Relaxed surfaces of AgVO3 (R3c)

Miller indices refer to the conventional cell with roughly a = 5.3 Å, c = 13.2 Å. A slab's termination, or an adsorbate's site, needn't be the most stable one. Unless it was free, the lattice is the bulk crystal's, which may come from another functional.

A (10-14) slab (8 Ag, 24 O and 8 V atoms), relaxed in r2SCAN+rVV10 with the first 16 atoms held:
40
Lattice="5.3406 0 0 0 7.6035 0 0 0 25.3824" pbc="T T F"
V 2.67 0.023 11.182
V 2.67 3.825 11.182
Ag 0 1.845 11.292
Ag 0 5.647 11.292
O 2.381 1.686 11.456
O 2.96 5.488 11.456
O 4.178 3.398 12.691
O 1.162 7.2 12.691
O 3.889 0.003 12.984
O 1.452 3.805 12.984
V 0 3.775 13.888
V 0 7.576 13.888
Ag 2.67 1.795 13.997
Ag 2.67 5.596 13.997
O 0.289 1.636 14.162
O 5.051 5.438 14.162
O 1.687 4.03 7.378
O 3.668 0.339 7.53
Ag 2.934 2.306 7.565
Ag 2.763 5.941 7.718
O 0.56 6.671 7.823
O 4.468 4.319 7.858
O 0.418 1.845 8.416
V 5.013 0.222 8.537
V 0.485 3.637 8.466
O 1.566 7.274 10.05
O 3.776 3.341 10.095
O 1.16 4.002 10.16
O 4.213 7.599 10.21
O 3.796 3.473 15.25
O 1.282 6.98 15.358
O 3.918 0.269 15.812
O 1.103 3.623 15.959
V 2.524 7.189 16.547
V 2.745 3.809 16.554
Ag 5.275 5.508 16.736
Ag 5.303 1.759 17.049
O 2.989 5.526 17.142
O 1.815 0.477 17.711
O 3.195 2.834 17.764

A (11-20) slab (8 Ag, 24 O and 8 V atoms), relaxed in r2SCAN+rVV10 with the first 16 atoms held:
40
Lattice="5.4121 0 0 0.1422 7.6021 0 0 0 25.0082" pbc="T T F"
O 2.567 1.74 10.88
V 2.81 0.072 11.169
Ag 5.441 1.896 11.169
V 2.881 3.873 11.169
Ag 5.512 5.697 11.169
O 2.638 5.541 11.458
O 4.07 3.475 12.331
O 1.008 0.085 12.388
O 3.714 0.085 12.621
O 1.364 3.475 12.677
O 5.344 5.541 13.55
V 0.104 0.072 13.839
Ag 2.735 1.896 13.839
V 0.175 3.873 13.839
Ag 2.806 5.697 13.839
O 5.273 1.74 14.129
O 4.616 7.364 7.231
Ag 2.969 1.396 7.444
O 1.962 3.245 7.479
O 5.158 4.698 7.691
Ag 3.001 5.404 8.094
V 0.611 3.532 8.446
V 5.248 0.091 8.653
O 5.32 1.813 8.695
O 1.542 7.094 8.928
O 3.771 3.853 9.786
O 1.139 3.978 10.026
O 4.225 7.263 10.011
O 3.845 3.978 14.982
O 1.519 7.263 14.997
O 1.065 3.853 15.222
O 4.248 7.094 16.08
O 2.613 1.813 16.314
V 2.541 0.091 16.355
V 3.318 3.532 16.562
Ag 0.295 5.404 16.914
O 2.452 4.698 17.317
O 4.668 3.245 17.53
Ag 0.262 1.396 17.564
O 1.91 7.364 17.777

A (10-14) slab (8 Ag, 24 O and 8 V atoms), relaxed in r2SCAN+rVV10 with the first 20 atoms held:
40
Lattice="5.3406 0 0 0 7.6035 0 0 0 24.1476" pbc="T T F"
O 3.833 3.55 9.986
O 1.508 7.352 9.986
O 4.122 0.155 10.279
O 1.219 3.956 10.279
V 2.67 0.125 11.182
V 2.67 3.926 11.182
Ag 0 1.946 11.292
Ag 0 5.748 11.292
O 2.381 1.788 11.456
O 2.96 5.589 11.456
O 4.178 3.5 12.691
O 1.162 7.301 12.691
O 3.889 0.104 12.984
O 1.452 3.906 12.984
V 0 0.074 13.888
V 0 3.876 13.888
Ag 2.67 1.896 13.997
Ag 2.67 5.698 13.997
O 0.289 1.737 14.162
O 5.051 5.539 14.162
O 4.427 3.445 7.3
O 0.914 7.246 7.3
O 3.759 0.568 7.763
O 1.581 4.369 7.763
Ag 2.609 2.441 7.873
Ag 2.731 6.243 7.873
V 5.317 0.289 8.496
V 0.023 4.09 8.496
O 0.584 1.883 8.73
O 4.756 5.685 8.73
O 3.911 3.417 15.5
O 1.43 7.219 15.5
O 4.2 0.051 15.79
O 1.141 3.853 15.79
V 2.685 0.024 16.551
V 2.656 3.825 16.551
Ag 0.03 1.914 16.739
Ag 5.31 5.716 16.739
O 2.429 1.669 17.119
O 2.911 5.47 17.119

A (11-23) slab (10 Ag, 30 O and 10 V atoms), relaxed in r2SCAN+rVV10 with the first 20 atoms held:
50
Lattice="5.4121 0 0 2.635 8.8669 0 0 0 26.8554" pbc="T T F"
V 5.658 1.535 11.324
Ag 2.806 7.208 11.827
O 5.344 7.536 11.811
O 3.856 2.631 11.859
O 1.15 2.841 11.959
V 2.952 3.948 12.469
O 4.142 5.169 12.607
O 5.415 0.559 12.707
O 6.848 5.481 12.755
Ag 2.877 0.753 12.972
V 5.658 6.36 13.614
Ag 5.583 3.166 14.117
O 2.709 3.494 14.1
O 3.856 7.455 14.148
O 6.562 7.666 14.248
V 2.952 8.773 14.759
O 1.507 1.127 14.897
O 4.213 1.439 15.045
O 5.415 5.384 14.997
Ag 2.877 5.578 15.261
O 5.634 1.842 7.194
O 3.711 3.888 7.649
O 6.465 4.533 7.621
O 2.892 6.629 7.878
V 5.325 3.237 7.987
Ag 2.813 8.732 8.061
V 2.572 5.104 8.333
O 5.454 7.199 9.152
Ag 2.809 2.463 9.609
O 5.41 2.916 9.641
O 2.591 4.91 10.014
O 4.341 0.406 10.201
O 1.495 0.665 10.273
V 5.509 8.332 10.323
Ag 5.528 5.083 10.656
V 3.028 2.239 16.026
O 1.337 3.237 16.268
O 2.691 8.311 16.334
O 4.029 3.511 16.62
Ag 5.995 7.588 16.926
V 5.742 4.236 17.299
O 2.883 1.227 17.394
O 1.77 5.487 17.433
O 4.658 5.811 17.67
Ag 1.289 0.112 18.25
V 3.112 5.894 18.567
O 5.806 3.438 18.688
Ag 2.736 2.74 19.079
O 2.883 7.423 19.218
O 3.078 4.757 19.754

A (10-11) slab (12 Ag, 36 O and 12 V atoms), relaxed in r2SCAN+rVV10 with the first 26 atoms held:
60
Lattice="5.3406 0 0 0 9.415 0 0 0 27.7135" pbc="T T F"
O 4.178 3.61 11.503
O 1.508 8.318 11.503
O 0.289 1.323 11.693
Ag 2.67 1.547 11.65
O 2.96 6.03 11.693
Ag 0 6.255 11.65
O 1.452 3.775 11.976
O 4.122 8.482 11.976
V 0 3.231 12.698
V 2.67 7.938 12.698
O 3.833 2.014 13.688
O 1.162 6.722 13.688
Ag 2.67 4.659 13.835
Ag 0 9.366 13.835
O 5.051 4.434 13.878
O 2.381 9.141 13.878
O 1.219 2.178 14.161
O 3.889 6.886 14.161
V 2.67 1.634 14.883
V 0 6.342 14.883
O 4.178 0.418 15.873
O 1.508 5.125 15.873
Ag 0 3.062 16.02
Ag 2.67 7.77 16.02
O 2.96 2.837 16.063
O 0.289 7.545 16.063
Ag 1.259 8.516 7.119
O 2.292 0.916 7.215
O 0.319 6.606 7.224
O 4.262 2.516 7.596
V 3.098 1.734 8.442
Ag 0.495 3.118 8.762
V 0.034 6.243 8.827
O 4.043 5.159 9.271
Ag 2.667 7.838 9.415
O 1.22 0.459 9.454
O 2.434 3.065 9.529
O 1.435 5.594 9.635
O 4.973 7.699 9.616
O 3.934 0.677 9.665
V 0.076 0.092 10.563
V 2.871 4.682 10.621
O 4.234 5.189 16.213
O 1.586 0.441 16.396
V 0.027 0.265 17.041
V 2.764 4.912 17.018
O 5.33 1.851 17.97
O 2.611 6.287 17.958
O 4.763 8.652 18.341
O 2.418 3.63 18.449
O 5.228 4.59 18.817
V 0.774 3.216 18.958
Ag 0.938 6.509 19.324
Ag 3.487 2.074 19.669
V 3.892 8.371 19.931
O 2.166 8.233 19.952
Ag 1.247 0.645 20.531
O 0.748 2.743 20.558
O 4.61 7.058 20.614
O 4.276 0.373 20.803
